Relaxed structures from a DFT study of As on Ga's site at the As core of the 30° Shockley partial in GaAs (F-43m)

They can include metastable forms and reference structures, such as a clean host or a free molecule. Learned potentials proposed many of the starting structures, and made any amorphous part.

The defect in the dipole's cell (As289Ga287, charge -2), relaxed in r2SCAN:
576
Lattice="21.4436 -19.6645 0.9696 20.3312 19.6645 -0.8532 0 0 16.0337" pbc="T T T"
As 12.494 9.401 -0.357
Ga 28.728 10.248 -0.28
As 17.201 6.135 -0.185
As 24.156 6.129 -0.15
Ga 19.519 6.946 -0.15
Ga 26.461 6.95 -0.202
As 19.494 9.4 -0.159
As 26.433 9.4 -0.203
Ga 14.827 10.212 -0.23
Ga 21.811 10.217 -0.15
As 14.851 12.674 -0.2
Ga 24.221 3.677 -0.099
As 21.815 12.671 -0.109
Ga 17.183 13.486 -0.124
Ga 24.129 13.496 -0.134
As 17.24 15.941 -0.035
As 24.159 15.948 -0.049
Ga 19.57 16.775 -0.003
Ga 12.993 -2.915 0.219
Ga 26.858 -2.86 0.236
As 29.294 -6.945 0.408
Ga 10.742 -6.294 0.43
As 10.764 -3.895 0.396
As 31.638 -3.587 0.398
Ga 31.621 -6.071 0.5
As 8.399 -6.984 0.611
Ga 6.135 -2.872 0.77
Ga 33.994 -2.807 0.868
Ga 3.984 0.409 1.042
As 6.26 -0.414 1.061
As 41.182 -0.426 1.124
Ga 38.906 0.414 1.174
As 4.218 2.864 1.247
As 34.154 -0.364 1.287
Ga 6.593 3.588 1.343
As 6.655 6.074 1.425
As 9.579 -0.57 1.49
Ga 34.485 3.753 1.511
As 34.525 6.194 1.537
Ga 8.991 6.898 1.571
Ga 11.325 10.242 1.622
As 11.438 2.763 1.692
As 32.185 3 1.678
As 13.69 6.119 1.72
Ga 29.909 7.007 1.673
As 29.897 9.443 1.695
Ga 13.737 3.656 1.794
As 27.623 6.141 1.793
Ga 16.015 6.941 1.805
As 16 9.399 1.787
As 22.972 9.402 1.849
Ga 18.325 10.213 1.843
Ga 25.283 10.227 1.811
As 25.283 12.678 1.85
As 18.443 2.86 1.9
As 25.382 2.858 1.91
Ga 20.75 3.676 1.914
Ga 27.678 3.685 1.852
As 20.688 6.13 1.861
Ga 22.999 6.948 1.855
As 18.337 12.669 1.882
Ga 20.658 13.489 1.904
As 16.321 -0.417 2.05
As 23.22 -0.42 2.043
As 30.038 -0.407 1.956
Ga 11.775 0.307 1.961
Ga 18.601 0.409 2.037
Ga 25.518 0.405 2.008
As 20.698 15.943 1.992
Ga 23.014 16.776 1.978
As 18.72 -16.787 2.22
Ga 21.037 -15.959 2.197
As 14.133 -3.708 2.241
As 21.045 -3.686 2.178
Ga 16.418 -2.871 2.175
Ga 23.356 -2.873 2.187
As 21.105 -13.502 2.263
Ga 16.498 -12.666 2.313
Ga 23.428 -12.687 2.282
As 16.504 -10.218 2.327
As 23.451 -10.23 2.298
Ga 18.812 -9.404 2.288
As 18.791 -6.952 2.26
As 25.77 -6.969 2.313
Ga 14.169 -6.156 2.312
Ga 21.102 -6.139 2.252
As 28.049 -3.683 2.285
Ga 9.605 -2.908 2.307
Ga 30.368 -2.822 2.323
Ga 11.89 -9.452 2.439
Ga 25.781 -9.43 2.354
As 11.885 -7.025 2.436
Ga 28.093 -6.141 2.383
Ga 32.163 0.659 2.38
As 30.449 -10.28 2.494
As 32.789 -6.942 2.54
Ga 7.256 -6.139 2.64
As 7.292 -3.692 2.72
Ga 35.13 -6.154 2.762
As 35.182 -3.694 2.85
Ga 37.538 -2.891 2.949
As 2.783 -0.425 2.996
Ga 0.514 0.419 3.047
As 37.773 -0.437 3.164
As 7.634 0.187 3.296
Ga 35.495 0.367 3.256
As 7.781 2.743 3.395
As 35.61 2.856 3.465
Ga 10.197 3.52 3.648
As 10.158 6.027 3.602
Ga 33.379 7.003 3.562
Ga 31.082 3.856 3.693
As 31.051 6.271 3.682
Ga 12.485 6.91 3.699
As 12.489 9.392 3.652
Ga 28.741 10.247 3.719
As 14.941 2.853 3.833
As 28.84 2.866 3.844
As 17.196 6.128 3.823
Ga 26.467 6.961 3.803
As 19.493 9.396 3.848
As 26.438 9.41 3.802
Ga 14.821 10.213 3.779
As 14.841 12.678 3.811
As 21.919 2.856 3.931
Ga 17.255 3.673 3.884
Ga 24.219 3.676 3.908
As 24.163 6.131 3.857
Ga 19.515 6.942 3.858
Ga 21.809 10.216 3.857
As 21.814 12.669 3.896
Ga 17.175 13.487 3.89
Ga 24.128 13.496 3.869
As 24.156 15.947 3.95
Ga 15.107 0.4 4.013
Ga 22.056 0.403 4.037
Ga 28.91 0.384 3.98
As 17.225 15.943 3.986
Ga 19.555 16.777 4.014
As 12.829 -0.44 4.061
As 19.763 -0.414 4.053
As 26.627 -0.422 4.055
As 22.176 -16.784 4.196
Ga 17.572 -15.963 4.241
Ga 24.513 -15.956 4.221
As 17.576 -3.685 4.191
As 24.532 -3.696 4.216
Ga 12.953 -2.889 4.23
Ga 19.875 -2.867 4.17
As 17.638 -13.504 4.302
As 24.585 -13.502 4.289
Ga 19.95 -12.684 4.274
As 19.967 -10.227 4.291
Ga 15.349 -9.402 4.34
Ga 22.284 -9.414 4.297
As 15.328 -6.956 4.316
As 22.268 -6.959 4.267
Ga 24.589 -6.151 4.299
Ga 17.63 -6.136 4.263
Ga 26.848 -2.868 4.253
Ga 26.933 -12.728 4.375
As 26.958 -10.254 4.372
As 13.048 -10.227 4.431
As 29.297 -6.946 4.413
Ga 10.706 -6.159 4.414
As 10.674 -3.72 4.363
As 31.654 -3.588 4.403
Ga 29.288 -9.424 4.47
Ga 31.626 -6.073 4.505
As 8.403 -6.977 4.608
Ga 6.123 -2.846 4.769
Ga 34.032 -2.846 4.861
Ga 32.247 0.654 4.864
Ga 3.888 0.433 5.022
As 6.117 -0.408 5.192
As 41.137 -0.423 5.159
Ga 38.854 0.412 5.22
As 34.365 -0.432 5.285
As 4.212 2.875 5.255
Ga 6.599 3.6 5.394
As 6.651 6.084 5.418
Ga 34.507 3.757 5.488
As 34.535 6.196 5.542
As 32.223 2.98 5.641
Ga 8.992 6.896 5.573
Ga 11.325 10.244 5.629
As 11.423 2.785 5.723
As 13.687 6.119 5.732
Ga 29.905 7.024 5.712
As 29.893 9.459 5.715
As 9.356 -0.521 5.775
Ga 13.732 3.656 5.806
Ga 27.67 3.693 5.83
As 27.62 6.149 5.801
Ga 16.012 6.939 5.811
As 16 9.398 5.793
Ga 18.326 10.21 5.85
Ga 25.276 10.219 5.819
As 30.238 -0.351 5.95
As 18.437 2.858 5.909
As 25.377 2.86 5.919
Ga 20.746 3.672 5.924
As 20.685 6.126 5.869
Ga 22.996 6.944 5.861
As 22.967 9.396 5.856
As 18.34 12.665 5.888
As 25.27 12.666 5.855
Ga 20.661 13.488 5.91
As 16.282 -0.414 6.038
Ga 11.59 0.333 6.045
Ga 18.574 0.406 6.032
Ga 25.483 0.405 6.044
As 20.704 15.941 5.996
Ga 23.02 16.781 5.98
As 23.196 -0.423 6.067
As 18.708 -16.788 6.233
Ga 21.027 -15.959 6.21
As 14.108 -3.693 6.245
As 21.041 -3.687 6.191
Ga 16.397 -2.865 6.18
Ga 23.35 -2.875 6.198
As 21.102 -13.502 6.273
Ga 16.505 -12.662 6.319
Ga 23.426 -12.684 6.293
As 16.506 -10.214 6.337
As 23.453 -10.227 6.306
Ga 18.814 -9.402 6.298
As 18.79 -6.951 6.272
As 25.779 -6.961 6.318
Ga 14.156 -6.14 6.318
Ga 21.1 -6.14 6.263
As 28.074 -3.664 6.288
Ga 30.398 -2.785 6.321
Ga 11.876 -9.408 6.436
Ga 25.784 -9.424 6.357
As 11.857 -6.968 6.414
Ga 28.106 -6.129 6.388
Ga 9.518 -2.865 6.387
As 30.45 -10.282 6.498
As 32.786 -6.941 6.55
Ga 7.242 -6.163 6.636
As 7.245 -3.731 6.717
Ga 35.125 -6.151 6.782
As 35.167 -3.691 6.886
Ga 37.518 -2.879 6.971
As 2.775 -0.421 7.013
Ga 0.516 0.419 7.061
As 37.691 -0.419 7.22
Ga 7.603 0.328 7.207
Ga 35.4 0.445 7.343
As 7.805 2.803 7.409
As 35.593 2.903 7.485
As 10.169 6.071 7.615
Ga 33.373 7.003 7.562
Ga 10.176 3.583 7.656
Ga 31.083 3.738 7.678
As 31.07 6.19 7.678
Ga 12.493 6.93 7.71
As 12.496 9.406 7.66
Ga 28.731 10.261 7.729
As 14.936 2.851 7.844
As 28.812 2.89 7.841
As 17.194 6.129 7.832
Ga 26.461 6.954 7.813
As 26.434 9.406 7.811
Ga 14.829 10.215 7.787
As 14.852 12.676 7.817
Ga 28.997 0.444 7.913
As 21.916 2.854 7.941
Ga 17.248 3.673 7.893
Ga 24.219 3.677 7.918
As 24.156 6.13 7.866
Ga 19.513 6.941 7.866
As 19.491 9.396 7.857
Ga 21.808 10.214 7.865
As 21.813 12.668 7.905
Ga 17.184 13.487 7.894
Ga 24.126 13.495 7.876
As 26.7 -0.41 8.03
Ga 15.092 0.396 8.018
As 17.241 15.941 7.985
As 24.155 15.945 7.958
Ga 19.571 16.775 8.02
As 12.813 -0.43 8.073
As 19.729 -0.416 8.059
Ga 22.027 0.4 8.051
As 22.175 -16.784 8.203
Ga 24.51 -15.955 8.231
As 17.559 -3.683 8.197
As 24.543 -3.69 8.22
Ga 12.929 -2.876 8.24
Ga 19.862 -2.868 8.177
Ga 17.574 -15.958 8.257
As 17.639 -13.5 8.312
As 24.585 -13.5 8.299
Ga 19.952 -12.683 8.285
As 19.972 -10.227 8.299
Ga 15.34 -9.402 8.346
Ga 22.289 -9.412 8.305
As 15.314 -6.954 8.321
As 22.275 -6.957 8.274
Ga 17.618 -6.135 8.27
Ga 24.596 -6.147 8.303
Ga 26.86 -2.86 8.252
Ga 26.931 -12.717 8.374
As 13.032 -10.215 8.428
As 26.956 -10.247 8.375
As 29.295 -6.945 8.421
Ga 10.701 -6.153 8.426
As 10.657 -3.723 8.391
As 31.639 -3.588 8.414
Ga 29.288 -9.424 8.474
Ga 31.622 -6.071 8.515
As 8.396 -6.972 8.613
Ga 6.132 -2.877 8.772
Ga 33.995 -2.807 8.886
Ga 3.96 0.422 9.011
As 6.212 -0.428 9.064
As 41.172 -0.427 9.172
Ga 38.899 0.413 9.209
As 34.156 -0.364 9.307
As 4.231 2.877 9.255
Ga 6.606 3.659 9.369
As 6.647 6.127 9.428
Ga 34.485 3.752 9.526
As 34.526 6.193 9.548
Ga 8.992 6.919 9.584
Ga 11.329 10.251 9.638
As 11.419 2.794 9.719
As 32.186 3 9.695
As 13.689 6.124 9.74
Ga 29.909 7.014 9.688
As 29.892 9.452 9.707
As 9.402 -0.536 9.823
Ga 13.725 3.66 9.813
As 27.624 6.144 9.808
Ga 16.014 6.942 9.822
As 16.002 9.401 9.804
Ga 25.275 10.216 9.826
As 18.432 2.856 9.917
As 25.384 2.859 9.925
Ga 20.742 3.67 9.932
Ga 27.679 3.688 9.867
As 20.682 6.124 9.878
Ga 22.993 6.942 9.871
As 22.965 9.394 9.865
Ga 18.327 10.214 9.859
As 18.342 12.671 9.899
As 25.269 12.663 9.863
Ga 20.664 13.492 9.92
As 30.039 -0.407 9.972
Ga 18.553 0.403 10.046
Ga 25.52 0.405 10.021
As 20.713 15.947 10.01
Ga 23.035 16.784 9.992
As 16.255 -0.415 10.056
As 23.224 -0.422 10.053
Ga 11.603 0.342 10.073
As 18.718 -16.787 10.24
Ga 21.034 -15.958 10.218
As 21.046 -3.688 10.19
Ga 16.386 -2.866 10.191
Ga 23.357 -2.875 10.201
As 21.106 -13.502 10.283
Ga 16.5 -12.666 10.328
Ga 23.429 -12.686 10.303
As 16.505 -10.218 10.339
As 23.452 -10.229 10.316
Ga 18.814 -9.405 10.303
As 18.792 -6.954 10.272
As 25.771 -6.966 10.327
Ga 14.149 -6.139 10.327
Ga 21.103 -6.14 10.267
As 14.093 -3.691 10.252
As 28.051 -3.683 10.3
Ga 30.369 -2.821 10.339
Ga 11.871 -9.403 10.444
Ga 25.781 -9.426 10.365
As 11.847 -6.959 10.431
Ga 28.095 -6.141 10.398
Ga 9.522 -2.857 10.421
Ga 32.163 0.66 10.398
As 30.453 -10.265 10.509
As 32.792 -6.935 10.557
Ga 7.243 -6.177 10.646
As 7.258 -3.748 10.724
Ga 35.133 -6.15 10.78
As 35.184 -3.692 10.869
Ga 37.541 -2.891 10.97
As 2.837 -0.416 11.022
Ga 0.553 0.416 11.079
Ga 7.553 0.367 11.06
As 37.77 -0.438 11.195
Ga 35.493 0.367 11.28
As 7.785 2.824 11.384
As 35.61 2.857 11.482
Ga 10.163 3.582 11.643
As 10.167 6.072 11.623
Ga 33.376 7.008 11.565
Ga 31.081 3.858 11.708
As 31.049 6.273 11.696
Ga 12.493 6.929 11.718
As 12.497 9.406 11.67
Ga 28.74 10.238 11.739
As 17.193 6.126 11.841
Ga 26.465 6.958 11.819
As 26.435 9.407 11.819
Ga 14.828 10.221 11.797
As 14.848 12.685 11.829
As 14.934 2.848 11.851
As 21.919 2.854 11.945
As 28.84 2.867 11.859
Ga 17.25 3.669 11.903
Ga 24.219 3.674 11.924
As 24.161 6.129 11.873
Ga 19.512 6.94 11.875
As 19.492 9.395 11.865
Ga 21.809 10.214 11.874
As 21.818 12.669 11.913
Ga 17.181 13.491 11.907
Ga 24.133 13.493 11.886
As 19.764 -0.417 12.043
Ga 22.057 0.401 12.041
Ga 28.91 0.384 11.995
As 17.236 15.947 12.004
As 24.171 15.946 11.97
Ga 19.569 16.778 12.03
As 12.788 -0.445 12.11
As 26.627 -0.423 12.069
Ga 15.081 0.396 12.053
As 22.185 -16.784 12.212
Ga 24.524 -15.963 12.232
As 17.574 -3.688 12.192
As 24.534 -3.699 12.232
Ga 19.873 -2.869 12.178
Ga 17.573 -15.963 12.26
As 17.64 -13.504 12.318
As 24.59 -13.504 12.308
Ga 19.952 -12.685 12.293
As 19.969 -10.228 12.307
Ga 15.348 -9.404 12.349
Ga 22.286 -9.414 12.315
As 15.325 -6.959 12.318
As 22.27 -6.96 12.283
Ga 24.591 -6.154 12.316
Ga 17.628 -6.138 12.272
Ga 12.94 -2.891 12.267
Ga 26.848 -2.869 12.268
Ga 26.928 -12.701 12.386
As 13.043 -10.221 12.422
As 26.956 -10.235 12.388
As 29.298 -6.939 12.431
As 10.651 -3.709 12.424
As 31.654 -3.584 12.42
Ga 29.29 -9.416 12.487
Ga 10.691 -6.155 12.456
Ga 31.627 -6.069 12.522
As 8.393 -6.988 12.627
Ga 6.16 -2.901 12.774
Ga 34.032 -2.845 12.879
Ga 32.242 0.657 12.881
As 6.321 -0.446 13.009
Ga 4.041 0.414 13.027
As 41.163 -0.423 13.182
Ga 38.872 0.413 13.241
As 34.359 -0.43 13.304
As 4.246 2.874 13.263
Ga 6.608 3.668 13.364
As 6.65 6.131 13.434
Ga 34.505 3.759 13.501
As 34.533 6.198 13.549
Ga 8.995 6.918 13.593
Ga 11.328 10.252 13.647
As 11.401 2.786 13.725
As 32.222 2.982 13.658
As 13.684 6.114 13.75
Ga 29.903 7.018 13.73
As 29.892 9.452 13.735
Ga 13.728 3.647 13.822
Ga 27.669 3.69 13.846
As 27.618 6.146 13.818
Ga 16.011 6.937 13.829
As 16 9.397 13.81
Ga 25.274 10.211 13.837
As 18.445 2.858 13.923
As 25.376 2.858 13.934
Ga 20.751 3.673 13.939
As 20.686 6.127 13.885
Ga 22.997 6.942 13.877
As 22.965 9.393 13.873
Ga 18.327 10.21 13.867
As 18.345 12.667 13.905
As 25.265 12.657 13.878
Ga 20.667 13.491 13.927
As 16.337 -0.423 14.027
As 30.234 -0.35 13.967
Ga 18.613 0.407 14.031
As 20.718 15.945 14.013
Ga 23.04 16.782 13.998
As 23.196 -0.424 14.076
Ga 11.679 0.36 14.141
Ga 25.482 0.403 14.057
Ga 21.035 -15.961 14.226
As 14.135 -3.718 14.247
As 21.042 -3.688 14.201
Ga 16.418 -2.874 14.19
Ga 23.351 -2.876 14.212
As 18.714 -16.786 14.25
As 21.105 -13.503 14.292
Ga 16.504 -12.663 14.333
Ga 23.431 -12.687 14.311
As 16.505 -10.215 14.347
As 23.454 -10.229 14.326
Ga 18.813 -9.403 14.312
As 18.79 -6.952 14.282
As 25.779 -6.961 14.34
Ga 14.168 -6.164 14.329
Ga 21.1 -6.14 14.277
As 28.073 -3.664 14.307
Ga 30.396 -2.784 14.338
Ga 11.883 -9.442 14.44
Ga 25.785 -9.425 14.383
As 11.875 -7.011 14.417
Ga 28.105 -6.128 14.407
As 30.453 -10.266 14.519
Ga 9.558 -3.051 14.521
As 32.788 -6.934 14.568
Ga 7.239 -6.194 14.662
Ga 35.127 -6.148 14.799
As 7.24 -3.762 14.755
As 35.169 -3.688 14.902
Ga 37.52 -2.877 14.985
As 9.612 -0.666 15.036
As 2.871 -0.42 15.016
Ga 0.584 0.414 15.064
Ga 7.41 0.379 15.078
As 37.69 -0.417 15.23
Ga 35.399 0.449 15.357
As 7.786 2.815 15.376
As 35.592 2.908 15.5
As 10.164 6.06 15.631
Ga 33.376 6.989 15.576
Ga 10.178 3.569 15.675
Ga 31.081 3.735 15.695
As 31.07 6.186 15.696
Ga 12.49 6.924 15.726
Ga 28.993 0.443 15.931
As 14.955 2.851 15.858
As 28.81 2.888 15.858
Ga 17.262 3.681 15.908
As 26.695 -0.41 16.048
Ga 15.24 0.408 16.029
As 21.92 2.854 15.957
As 13.009 -0.458 16.06
As 19.748 -0.416 16.072
Ga 22.04 0.4 16.066
As 22.189 -16.786 16.218
Ga 24.525 -15.967 16.237
As 17.575 -3.689 16.209
As 24.54 -3.69 16.238
Ga 19.873 -2.868 16.192
Ga 17.574 -15.956 16.272
As 17.637 -13.498 16.328
As 24.592 -13.51 16.316
Ga 19.95 -12.682 16.3
As 19.969 -10.225 16.316
Ga 22.287 -9.411 16.322
As 15.325 -6.966 16.335
As 22.272 -6.955 16.291
Ga 17.626 -6.14 16.284
Ga 24.594 -6.147 16.323
Ga 26.936 -12.728 16.408
As 26.958 -10.254 16.404
As 13.039 -10.234 16.44
Ga 15.344 -9.413 16.362
Ga 29.287 -9.423 16.498
